Relaxed structures from a DFT study of the (33-62) twin boundary in WC-type WC

They can include metastable forms and reference structures, such as a clean host or a free molecule. Learned potentials proposed many of the starting structures, and made any amorphous part.

One form of the boundary (52 C and 52 W atoms), relaxed in r2SCAN:
104
Lattice="5.0449 0 0 0 8.9919 0 0 0 24.4615" pbc="T T T"
C 2.801 0.665 0.006
W 3.64 5.171 0.022
W 1.118 8.317 0.449
C 0.279 3.831 0.465
W 3.644 2.487 0.934
C 2.801 6.977 0.93
C 0.278 1.136 1.363
W 1.121 5.638 1.383
W 3.636 8.789 1.833
C 2.811 4.296 1.876
W 1.122 2.951 2.277
C 0.274 7.452 2.279
C 2.811 1.625 2.748
W 3.632 6.116 2.812
W 1.115 0.271 3.197
C 0.284 4.772 3.247
W 3.642 3.425 3.697
C 2.794 7.914 3.665
C 0.246 2.067 4.077
W 1.117 6.616 4.097
W 3.642 0.712 4.593
C 2.672 5.31 4.683
W 1.137 3.826 4.981
C 0.275 8.444 4.999
C 2.724 2.465 5.368
W 3.715 7.023 5.624
W 1.14 1.191 5.935
C 2.769 8.806 6.309
C 4.798 4.31 6.393
W 1.382 5.687 6.766
W 3.853 2.527 7.078
C 4.844 6.961 7.334
C 2.248 3.948 7.703
W 1.385 8.322 7.72
C 4.895 0.814 8.019
W 3.925 5.208 8.109
W 1.406 2.12 8.604
C 2.276 6.563 8.625
C 4.773 3.418 9.036
W 3.926 7.921 9.005
C 2.239 0.276 9.454
W 1.407 4.767 9.504
W 3.935 1.62 9.89
C 4.757 6.121 9.954
C 2.249 2.956 10.423
W 1.401 7.447 10.425
C 4.756 8.792 10.826
W 3.931 4.293 10.868
W 1.401 1.142 11.318
C 2.244 5.632 11.338
C 4.767 2.482 11.772
W 3.924 6.983 11.768
C 2.244 8.327 12.236
W 1.405 3.821 12.253
W 3.927 0.675 12.68
C 4.766 5.161 12.696
C 2.244 2.014 13.16
W 1.401 6.505 13.164
W 3.923 3.354 13.614
C 4.766 7.856 13.594
W 1.409 0.203 14.064
C 2.234 4.695 14.107
C 4.771 1.54 14.51
W 3.923 6.041 14.508
W 1.413 2.876 15.042
C 2.234 7.367 14.978
W 3.93 8.721 15.428
C 4.761 4.219 15.478
C 2.25 1.078 15.896
W 1.403 5.567 15.928
W 3.928 2.376 16.328
C 4.799 6.925 16.308
W 1.403 8.28 16.823
C 2.373 3.682 16.914
C 4.77 0.548 17.23
W 3.908 5.166 17.212
C 2.321 6.527 17.598
W 1.33 1.969 17.855
W 3.905 7.8 18.166
C 2.276 0.186 18.54
C 0.247 4.682 18.623
W 3.662 3.304 18.997
W 1.192 6.465 19.308
C 0.201 2.031 19.565
C 2.797 5.044 19.934
W 3.659 0.67 19.951
C 0.15 8.178 20.249
W 1.12 3.784 20.34
W 3.639 6.872 20.835
C 2.768 2.429 20.855
W 1.119 1.071 21.235
C 0.272 5.574 21.267
W 3.638 4.225 21.735
C 2.806 8.715 21.685
W 1.11 7.372 22.121
C 0.288 2.871 22.185
W 3.644 1.545 22.655
C 2.796 6.036 22.653
C 0.289 0.2 23.056
W 1.114 4.699 23.099
W 3.644 7.85 23.549
C 2.801 3.36 23.569
W 1.121 2.009 23.999
C 0.278 6.51 24.003

One form of the boundary (52 C and 52 W atoms), relaxed in r2SCAN:
104
Lattice="5.0449 0 0 0 8.9919 0 0 0 24.4912" pbc="T T T"
C 4.009 4.04 0.239
W 4.848 8.541 0.242
W 2.323 2.701 0.715
C 1.486 7.198 0.685
W 4.853 5.847 1.142
C 4.007 1.362 1.175
W 2.324 0.029 1.63
C 1.491 4.508 1.617
C 4.008 7.674 2.043
W 4.84 3.167 2.095
W 2.323 6.317 2.49
C 1.492 1.824 2.602
W 4.84 0.512 3.023
C 3.998 4.959 2.977
C 1.475 8.173 3.437
W 2.325 3.632 3.492
W 4.844 6.779 3.839
C 3.978 2.358 3.892
C 1.461 5.442 4.322
W 2.336 0.973 4.528
C 3.876 8.526 4.568
W 4.835 4.13 4.848
W 2.37 7.191 5.143
C 1.523 2.912 5.378
C 3.941 5.848 5.621
W 0.096 8.502 6.13
W 2.268 4.677 6.277
C 3.608 0.973 6.607
W 0.245 2.227 6.909
C 1.18 6.795 7.006
C 3.682 3.612 7.371
W 2.734 8.186 7.567
C 1.051 0.518 7.924
W 0.128 5.06 7.868
W 2.736 1.873 8.317
C 3.578 6.437 8.483
C 1.012 3.209 8.751
W 0.224 7.685 8.83
W 2.72 4.554 9.234
C 3.577 0.08 9.317
W 0.201 1.401 9.739
C 1.034 5.866 9.724
C 3.553 2.749 10.165
W 2.725 7.225 10.229
W 0.188 4.079 10.629
C 1.036 8.585 10.664
W 2.723 0.93 11.114
C 3.559 5.414 11.115
C 1.036 2.267 11.561
W 0.201 6.755 11.583
W 2.713 3.615 12.013
C 3.566 8.105 12.045
W 0.197 0.451 12.487
C 1.035 4.952 12.485
C 3.559 1.794 12.931
W 2.722 6.291 12.961
W 0.192 3.144 13.387
C 1.038 7.629 13.42
C 3.554 4.484 13.862
W 2.721 8.963 13.876
C 1.037 1.318 14.289
W 0.205 5.825 14.34
W 2.722 2.675 14.736
C 3.552 7.168 14.848
C 1.047 4.033 15.222
W 0.205 8.48 15.268
C 3.57 0.819 15.682
W 2.72 5.36 15.738
W 0.201 2.213 16.085
C 1.067 6.633 16.138
C 3.584 3.55 16.568
C 1.169 0.466 16.813
W 2.709 8.019 16.774
W 0.21 4.862 17.094
W 2.675 1.801 17.389
C 3.522 6.08 17.623
C 1.104 3.144 17.867
W 4.948 0.49 18.375
W 2.777 4.315 18.523
C 1.437 8.019 18.853
W 4.8 6.765 19.155
C 3.865 2.197 19.252
C 1.363 5.38 19.616
W 2.311 0.806 19.813
W 4.917 3.932 20.114
C 3.993 8.474 20.17
W 2.309 7.119 20.563
C 1.467 2.555 20.728
C 4.033 5.783 20.997
W 4.821 1.307 21.076
W 2.325 4.438 21.48
C 1.468 8.912 21.562
C 4.011 3.126 21.97
W 4.843 7.591 21.985
C 1.491 6.243 22.411
W 2.32 1.767 22.475
C 4.009 0.407 22.91
W 4.857 4.913 22.875
C 1.486 3.578 23.361
W 2.322 8.062 23.36
W 4.844 2.237 23.829
C 4.009 6.725 23.806
C 1.479 0.887 24.29
W 2.332 5.377 24.259

One form of the boundary (52 C and 52 W atoms), relaxed in r2SCAN:
104
Lattice="5.0449 0 0 0 8.9919 0 0 0 24.4717" pbc="T T T"
W 0.925 0.58 0.245
C 0.079 5.061 0.226
W 3.441 3.723 0.667
C 2.603 8.228 0.691
C 0.086 2.385 1.155
W 0.921 6.885 1.155
W 3.45 1.043 1.607
C 2.597 5.537 1.586
W 0.913 4.195 2.052
C 0.089 8.69 2.098
C 2.608 2.854 2.503
W 3.438 7.357 2.501
W 0.927 1.523 3.027
C 0.088 6.019 2.98
W 3.423 4.676 3.413
C 2.611 0.174 3.467
C 0.096 3.337 3.897
W 0.908 7.819 3.932
W 3.491 2.066 4.308
C 2.533 6.46 4.26
W 0.859 5.098 4.8
C 5.006 0.718 4.926
C 2.566 3.91 5.233
W 3.438 8.243 5.245
C 0.01 6.843 5.716
W 1.29 2.267 5.873
W 3.298 5.702 6.083
C 2.23 0.171 6.559
C 0.089 5.898 6.915
W 4.037 1.285 7.019
W 1.58 7.207 7.401
C 2.487 2.579 7.568
W 4.152 3.916 7.873
C 4.902 8.545 7.94
C 2.552 5.376 8.275
W 1.551 0.846 8.388
C 4.96 2.168 8.843
W 4.139 6.697 8.788
W 1.61 3.524 9.234
C 2.43 8.01 9.247
W 4.107 0.364 9.745
C 4.978 4.853 9.668
W 1.614 6.207 10.123
C 2.432 1.724 10.2
W 4.125 3.054 10.636
C 4.962 7.542 10.641
C 2.444 4.4 11.067
W 1.594 8.883 11.104
W 4.126 5.736 11.533
C 4.96 1.236 11.567
W 1.6 2.584 12.002
C 2.438 7.073 11.999
C 4.965 3.931 12.462
W 4.12 8.412 12.481
C 2.442 0.763 12.927
W 1.604 5.269 12.903
W 4.124 2.107 13.391
C 4.959 6.607 13.39
C 2.448 3.455 13.822
W 1.595 7.949 13.842
C 4.956 0.302 14.334
W 4.132 4.797 14.288
W 1.606 1.635 14.736
C 2.437 6.138 14.739
C 4.957 2.973 15.216
W 4.117 7.469 15.263
W 1.622 4.316 15.648
C 2.433 8.818 15.703
C 4.949 5.655 16.133
W 4.136 1.172 16.168
C 2.512 2.532 16.496
W 1.554 6.926 16.544
W 4.186 3.893 17.036
C 0.039 8.274 17.161
W 1.607 0.749 17.481
C 2.479 5.082 17.469
C 5.035 2.149 17.952
W 3.755 6.725 18.109
W 1.747 3.29 18.319
C 2.815 8.821 18.795
C 4.956 3.094 19.151
W 1.008 7.707 19.255
W 3.465 1.785 19.637
C 2.558 6.412 19.804
W 0.893 5.076 20.108
C 0.143 0.447 20.176
C 2.493 3.616 20.511
W 3.493 8.146 20.624
W 0.906 2.295 21.024
C 0.085 6.824 21.079
C 2.615 0.982 21.483
W 3.435 5.468 21.47
C 0.067 4.139 21.904
W 0.938 8.628 21.98
W 3.431 2.784 22.359
C 2.613 7.268 22.436
C 0.083 1.449 22.877
W 0.92 5.938 22.872
W 3.451 0.109 23.34
C 2.601 4.592 23.303
W 0.919 3.256 23.769
C 0.085 7.756 23.802
C 2.607 1.919 24.235
W 3.445 6.408 24.237

One form of the boundary (104 C and 104 W atoms), relaxed in r2SCAN:
208
Lattice="10.0898 0 0 0 8.9919 0 0 0 24.5512" pbc="T T T"
C 2.845 0.789 0.008
C 7.884 0.787 0.009
W 3.687 5.293 0.03
W 8.728 5.294 0.036
C 0.32 3.952 0.476
C 5.37 3.955 0.46
W 1.162 8.438 0.473
W 6.205 8.439 0.464
W 3.69 2.605 0.927
W 8.73 2.602 0.929
C 2.85 7.099 0.948
C 7.889 7.099 0.95
C 0.32 1.25 1.375
C 5.369 1.253 1.369
W 1.161 5.763 1.401
W 6.21 5.764 1.391
W 3.683 8.91 1.846
C 2.855 4.426 1.872
C 7.899 4.422 1.871
W 8.725 8.908 1.851
W 1.168 3.059 2.259
W 6.218 3.062 2.258
C 0.312 7.572 2.314
C 5.365 7.575 2.313
C 2.853 1.737 2.742
C 7.899 1.732 2.745
W 8.714 6.243 2.841
W 3.676 6.252 2.836
W 1.161 0.381 3.217
W 6.211 0.388 3.216
C 0.302 4.92 3.229
C 5.366 4.928 3.222
W 8.735 3.529 3.681
W 3.702 3.554 3.69
C 2.838 8.046 3.697
C 7.884 8.056 3.701
C 0.308 2.175 4.075
C 5.354 2.182 4.077
W 1.156 6.725 4.154
W 6.208 6.737 4.156
W 3.715 0.837 4.602
W 8.747 0.845 4.616
C 2.752 5.452 4.736
W 1.237 3.971 4.848
C 7.816 5.463 4.755
W 6.254 3.986 4.869
C 0.34 8.556 5.099
C 5.396 8.563 5.099
C 2.817 2.579 5.34
C 7.832 2.606 5.371
W 3.683 7.181 5.695
W 8.729 7.184 5.721
W 1.247 1.387 5.898
W 6.245 1.39 5.946
C 2.847 0.094 6.373
C 7.886 0.116 6.388
C 4.945 3.891 6.396
C 0.724 3.435 6.848
W 1.449 5.612 6.82
W 6.448 5.571 6.833
W 3.788 2.29 7.211
W 8.864 2.353 7.211
C 9.897 6.828 7.342
C 4.834 6.83 7.359
C 2.043 3.762 7.728
W 1.376 8.246 7.652
W 6.43 8.229 7.654
C 7.337 3.859 7.777
C 4.858 0.662 8.145
W 3.919 5.072 8.113
C 9.848 0.675 8.186
W 8.982 5.1 8.191
W 1.322 1.991 8.676
W 6.409 1.993 8.666
C 2.261 6.463 8.664
C 7.316 6.459 8.663
W 3.903 7.801 9.04
W 8.956 7.815 9.045
C 4.711 3.279 9.07
C 9.744 3.316 9.161
C 2.198 0.141 9.491
C 7.243 0.144 9.49
W 6.423 4.647 9.546
W 1.358 4.659 9.593
W 3.89 1.487 9.972
W 8.924 1.489 9.996
C 4.713 5.989 9.968
C 9.761 5.999 10.007
W 6.414 7.333 10.446
C 2.198 2.835 10.476
C 7.245 2.838 10.48
W 1.37 7.339 10.456
W 3.886 4.175 10.906
W 8.925 4.176 10.942
C 4.721 8.664 10.881
C 9.766 8.668 10.896
W 1.359 1.017 11.379
W 6.4 1.016 11.376
C 2.208 5.517 11.386
C 7.24 5.52 11.379
C 4.722 2.362 11.827
C 9.766 2.36 11.844
W 3.884 6.863 11.808
W 8.927 6.867 11.82
W 1.362 3.698 12.312
W 6.402 3.699 12.305
C 2.206 8.205 12.284
C 7.245 8.203 12.284
W 3.884 0.553 12.74
W 8.928 0.554 12.748
C 4.72 5.037 12.735
C 9.77 5.039 12.752
C 2.201 1.893 13.225
C 7.24 1.893 13.224
W 1.36 6.39 13.204
W 6.399 6.387 13.202
C 4.72 7.739 13.645
W 3.88 3.227 13.666
W 8.928 3.229 13.676
C 9.77 7.742 13.65
W 1.365 0.084 14.126
W 6.407 0.082 14.122
C 2.19 4.57 14.147
C 7.234 4.565 14.148
W 3.872 5.93 14.534
W 8.922 5.933 14.535
C 4.725 1.417 14.588
C 9.777 1.42 14.59
C 2.191 7.26 15.02
C 7.236 7.255 15.018
W 1.376 2.749 15.117
W 6.414 2.74 15.112
C 4.724 4.064 15.497
C 9.787 4.072 15.504
W 3.879 8.604 15.492
W 8.929 8.611 15.493
C 2.205 0.936 15.977
C 7.252 0.946 15.973
W 6.387 5.438 15.966
W 1.354 5.463 15.956
W 3.882 2.255 16.432
W 8.934 2.267 16.43
C 4.736 6.81 16.353
C 9.782 6.817 16.351
W 1.342 8.147 16.892
W 6.375 8.154 16.878
C 2.274 3.529 17.03
C 7.338 3.54 17.011
W 3.836 5.006 17.145
W 8.853 5.021 17.124
C 4.694 0.429 17.374
C 9.75 0.436 17.374
C 2.257 6.386 17.647
C 7.273 6.413 17.615
W 1.361 1.808 17.997
W 6.407 1.811 17.97
W 3.845 7.602 18.222
W 8.842 7.605 18.174
C 7.243 8.898 18.649
C 5.145 5.101 18.672
C 2.203 8.876 18.664
W 3.641 3.421 19.109
W 8.64 3.38 19.096
C 9.366 5.557 19.123
W 1.226 6.639 19.486
W 6.301 6.702 19.486
C 0.192 2.164 19.617
C 5.256 2.162 19.635
W 8.714 0.746 19.928
W 3.66 0.763 19.93
C 8.047 5.23 20.004
C 2.753 5.133 20.052
W 6.171 3.92 20.389
C 5.232 8.33 20.421
W 1.108 3.892 20.467
C 0.242 8.317 20.462
C 2.774 2.533 20.939
C 7.828 2.529 20.939
W 3.681 6.999 20.942
W 8.768 7.001 20.952
W 1.134 1.177 21.321
W 6.187 1.191 21.316
C 5.378 5.712 21.346
C 0.345 5.676 21.436
W 3.667 4.345 21.822
C 2.847 8.848 21.766
C 7.892 8.851 21.767
W 8.732 4.333 21.869
C 5.377 3.003 22.244
W 6.2 7.505 22.248
C 0.329 2.993 22.282
W 1.166 7.502 22.271
W 3.676 1.659 22.722
W 8.719 1.653 22.732
C 2.845 6.154 22.756
C 7.891 6.157 22.751
C 0.324 0.324 23.172
C 5.369 0.328 23.157
W 1.165 4.816 23.217
W 6.204 4.817 23.181
C 2.849 3.472 23.655
C 7.881 3.475 23.662
W 3.69 7.976 23.652
W 8.73 7.975 23.654
W 1.162 2.125 24.095
W 6.206 2.128 24.084
C 0.323 6.632 24.119
C 5.367 6.63 24.102

The cleaved cell (52 C and 52 W atoms, net moment 0.9 μB), relaxed in r2SCAN:
104
Lattice="5.0449 0 0 0 8.9919 0 0 0 37.4615" pbc="T T F"
C 4.974 4.134 6.678
W 1.268 5.563 6.961
W 3.932 2.591 7.431
C 4.94 6.966 7.471
C 2.329 3.879 7.886
W 1.339 8.35 7.861
C 4.858 0.82 8.258
W 3.941 5.232 8.269
W 1.43 2.089 8.742
C 2.28 6.587 8.673
W 3.95 7.943 9.123
C 4.78 3.411 9.19
C 2.269 0.292 9.599
W 1.43 4.772 9.64
W 3.96 1.617 10.097
C 4.769 6.13 10.089
W 1.419 7.469 10.534
C 2.253 2.961 10.568
W 3.934 4.303 11.02
C 4.783 8.792 10.995
W 1.422 1.15 11.471
C 2.253 5.649 11.47
C 4.782 2.497 11.931
W 3.935 6.993 11.908
W 1.415 3.833 12.398
C 2.257 8.329 12.376
W 3.942 0.68 12.837
C 4.781 5.173 12.839
C 2.257 2.026 13.31
W 1.415 6.516 13.303
C 4.782 7.861 13.74
W 3.936 3.364 13.764
W 1.422 0.211 14.213
C 2.245 4.705 14.251
C 4.783 1.549 14.661
W 3.935 6.051 14.652
C 2.246 7.373 15.123
W 1.424 2.885 15.192
C 4.771 4.228 15.626
W 3.941 8.728 15.575
C 2.26 1.086 16.044
W 1.414 5.577 16.073
W 3.937 2.383 16.479
C 4.806 6.933 16.453
W 1.411 8.288 16.969
C 2.38 3.69 17.064
C 4.78 0.556 17.375
W 3.917 5.175 17.359
C 2.327 6.534 17.748
W 1.339 1.973 18.009
W 3.911 7.811 18.315
C 2.284 0.193 18.681
C 0.24 4.689 18.781
W 3.658 3.315 19.146
W 1.185 6.469 19.452
C 0.197 2.038 19.713
W 3.651 0.679 20.103
C 2.789 5.051 20.087
C 0.143 8.186 20.398
W 1.113 3.792 20.492
C 2.762 2.437 21.008
W 3.632 6.879 20.983
W 1.11 1.081 21.389
C 0.264 5.582 21.417
C 2.797 8.724 21.835
W 3.628 4.232 21.886
C 0.278 2.877 22.339
W 1.1 7.381 22.269
W 3.634 1.555 22.81
C 2.785 6.045 22.801
C 0.279 0.209 23.21
W 1.102 4.706 23.249
C 2.787 3.365 23.722
W 3.632 7.86 23.697
W 1.109 2.02 24.159
C 0.267 6.522 24.151
C 2.788 0.677 24.623
W 3.627 5.176 24.624
C 0.267 3.833 25.086
W 1.109 8.329 25.063
C 2.786 6.993 25.53
W 3.633 2.497 25.553
C 0.27 1.153 25.991
W 1.102 5.646 25.991
W 3.634 8.799 26.441
C 2.785 4.296 26.466
W 1.104 2.973 26.927
C 0.27 7.457 26.894
C 2.8 1.634 27.373
W 3.609 6.113 27.364
W 1.093 0.276 27.821
C 0.255 4.788 27.863
W 3.618 3.447 28.339
C 2.789 7.907 28.271
W 1.094 6.585 28.72
C 0.243 2.091 28.788
W 3.628 0.736 29.193
C 2.711 5.316 29.203
W 1.185 3.854 29.601
C 0.195 8.375 29.575
C 2.629 2.47 29.991
W 3.637 7.087 30.03
W 1.256 1.067 30.5
C 2.595 8.63 30.784

The cleaved cell (52 C and 52 W atoms, net moment 0.8 μB), relaxed in r2SCAN with forces of up to 0.10 eV/Å left:
104
Lattice="5.0449 0 0 0 8.9919 0 0 0 37.4615" pbc="T T F"
C 2.423 0.967 7.05
W 1.311 5.663 7.056
W 3.761 2.359 7.388
C 4.866 6.939 7.426
C 2.353 3.897 7.808
W 1.336 8.362 7.799
W 3.976 5.201 8.274
C 4.816 0.788 8.351
W 1.429 2.063 8.707
C 2.25 6.579 8.655
C 4.798 3.406 9.149
W 3.927 7.909 9.126
C 2.236 0.253 9.648
W 1.427 4.738 9.641
W 3.942 1.603 10.096
C 4.752 6.098 10.089
W 1.405 7.44 10.54
C 2.242 2.943 10.556
W 3.937 4.276 11.017
C 4.767 8.77 10.999
W 1.406 1.124 11.478
C 2.246 5.62 11.464
C 4.776 2.471 11.932
W 3.925 6.967 11.907
W 1.41 3.804 12.397
C 2.249 8.303 12.383
W 3.933 0.654 12.84
C 4.773 5.145 12.838
C 2.25 1.999 13.313
W 1.407 6.489 13.303
C 4.772 7.834 13.744
W 3.928 3.339 13.765
W 1.414 0.184 14.214
C 2.237 4.679 14.251
C 4.776 1.523 14.663
W 3.928 6.024 14.653
C 2.239 7.347 15.125
W 1.417 2.858 15.193
C 4.764 4.202 15.626
W 3.934 8.701 15.578
C 2.254 1.06 16.046
W 1.407 5.55 16.073
W 3.931 2.357 16.479
C 4.802 6.905 16.455
W 1.406 8.262 16.971
C 2.375 3.663 17.063
C 4.773 0.529 17.38
W 3.911 5.148 17.36
C 2.324 6.508 17.746
W 1.331 1.95 18.006
W 3.907 7.782 18.315
C 2.279 0.167 18.687
C 0.245 4.663 18.775
W 3.662 3.286 19.146
W 1.193 6.446 19.455
C 0.2 2.012 19.716
W 3.658 0.652 20.102
C 2.795 5.025 20.082
C 0.149 8.159 20.399
W 1.118 3.766 20.491
C 2.766 2.409 21.007
W 3.638 6.853 20.983
W 1.117 1.054 21.389
C 0.27 5.556 21.415
C 2.804 8.698 21.835
W 3.635 4.206 21.883
C 0.285 2.851 22.336
W 1.107 7.354 22.268
W 3.641 1.528 22.808
C 2.792 6.019 22.799
C 0.287 0.183 23.21
W 1.11 4.68 23.247
C 2.796 3.338 23.718
W 3.641 7.835 23.696
C 0.273 6.495 24.148
W 1.117 1.993 24.159
C 2.796 0.649 24.623
W 3.636 5.15 24.621
C 0.275 3.807 25.078
W 1.114 8.3 25.064
C 2.793 6.967 25.53
W 3.643 2.471 25.554
C 0.278 1.124 25.997
W 1.117 5.62 25.983
W 3.631 8.772 26.444
C 2.801 4.274 26.462
W 1.119 2.944 26.922
C 0.282 7.439 26.906
C 2.817 1.602 27.372
W 3.626 6.099 27.365
W 1.097 0.243 27.821
C 0.287 4.749 27.814
W 3.642 3.413 28.336
C 2.771 7.902 28.312
C 0.273 2.083 28.806
W 1.094 6.559 28.754
C 2.752 5.284 29.111
W 3.592 0.705 29.187
W 1.188 3.866 29.663
C 0.171 8.393 29.653
C 2.703 2.443 30.035
W 3.807 6.855 30.073
W 1.213 1.167 30.406
C 0.101 5.463 30.411
